Relaxed point defects in TiMoC2 (R-3m)

Each is one defect in a periodic cell, named by the atoms that it adds and removes. Nearby atoms may have rearranged, and its site needn't be the most stable one. Unless it was free, the lattice is the bulk crystal's, which may come from another functional.

Se in place of one C atom (C49Mo25SeTi25), relaxed in r2SCAN:
100
Lattice="-7.6303 -4.4054 5.0415 0 8.8107 5.0415 -7.6303 4.4054 -5.0415" pbc="T T T"
Ti -7.63 4.405 -4.915
Mo -9.427 3.368 -2.59
Mo -5.834 3.368 -2.59
Mo -7.63 6.48 -2.59
Se -7.63 4.405 -1.304
C -12.221 1.755 -1.241
C -9.164 1.759 -1.224
C -6.097 1.759 -1.224
C -3.039 1.755 -1.241
C -10.689 4.4 -1.224
C -4.572 4.4 -1.224
C -9.155 7.057 -1.224
C -6.106 7.057 -1.224
C -7.63 9.707 -1.241
Ti -10.683 2.643 0.031
Ti -4.577 2.643 0.031
Ti -7.63 7.931 0.031
Ti -7.63 2.484 0.173
Ti -9.294 5.366 0.173
Ti -5.966 5.366 0.173
C -7.63 0.814 1.241
C -10.74 6.201 1.241
C -4.52 6.201 1.241
C -13.73 0.884 1.266
C -10.689 0.876 1.256
C -4.572 0.876 1.256
C -1.531 0.884 1.266
C -12.216 3.521 1.256
C -9.17 3.517 1.268
C -6.091 3.517 1.268
C -3.045 3.521 1.256
C -7.63 6.183 1.268
C -9.157 8.819 1.256
C -6.103 8.819 1.256
C -7.63 11.448 1.266
Mo -10.707 -0.901 2.506
Mo -4.554 -0.901 2.506
Mo -7.63 -0.845 2.489
Mo -12.27 1.727 2.5
Mo -9.108 1.738 2.547
Mo -6.153 1.738 2.547
Mo -2.99 1.727 2.5
Mo -13.764 4.394 2.506
Mo -7.63 4.405 2.5
Mo -1.497 4.394 2.506
Mo -10.679 4.46 2.547
Mo -4.581 4.46 2.547
Mo -12.177 7.03 2.489
Mo -9.202 7.019 2.547
Mo -6.059 7.019 2.547
Mo -3.083 7.03 2.489
Mo -10.687 9.723 2.506
Mo -4.573 9.723 2.506
Mo -7.63 9.763 2.5
C -7.63 -2.659 3.797
C -9.163 0 3.79
C -6.097 0 3.79
C -10.672 2.649 3.775
C -7.63 2.644 3.812
C -4.589 2.649 3.775
C -12.212 5.28 3.79
C -9.156 5.286 3.812
C -6.105 5.286 3.812
C -3.049 5.28 3.79
C -13.748 7.938 3.797
C -10.679 7.935 3.79
C -7.63 7.918 3.775
C -4.582 7.935 3.79
C -1.512 7.938 3.797
Ti -9.157 -1.748 4.985
Ti -6.103 -1.748 4.985
Ti -10.668 0.884 5.041
Ti -4.593 0.884 5.041
Ti -12.199 3.536 5.041
Ti -9.14 3.534 5.018
Ti -6.121 3.534 5.018
Ti -3.062 3.536 5.041
Ti -7.63 6.149 5.018
Ti -13.723 6.16 4.985
Ti -1.538 6.16 4.985
Ti -12.196 8.804 4.985
Ti -9.162 8.797 5.041
Ti -6.099 8.797 5.041
Ti -3.065 8.804 4.985
Ti -7.63 0.894 5.071
Ti -10.672 6.161 5.071
Ti -4.589 6.161 5.071
C -7.63 -0.811 6.18
C -12.148 7.013 6.18
C -3.113 7.013 6.18
C -9.155 1.779 6.287
C -6.106 1.779 6.287
C -10.667 4.398 6.287
C -7.63 4.405 6.271
C -4.594 4.398 6.287
C -9.143 7.038 6.287
C -6.118 7.038 6.287
Mo -7.63 2.697 7.573
Mo -9.11 5.26 7.573
Mo -6.151 5.26 7.573
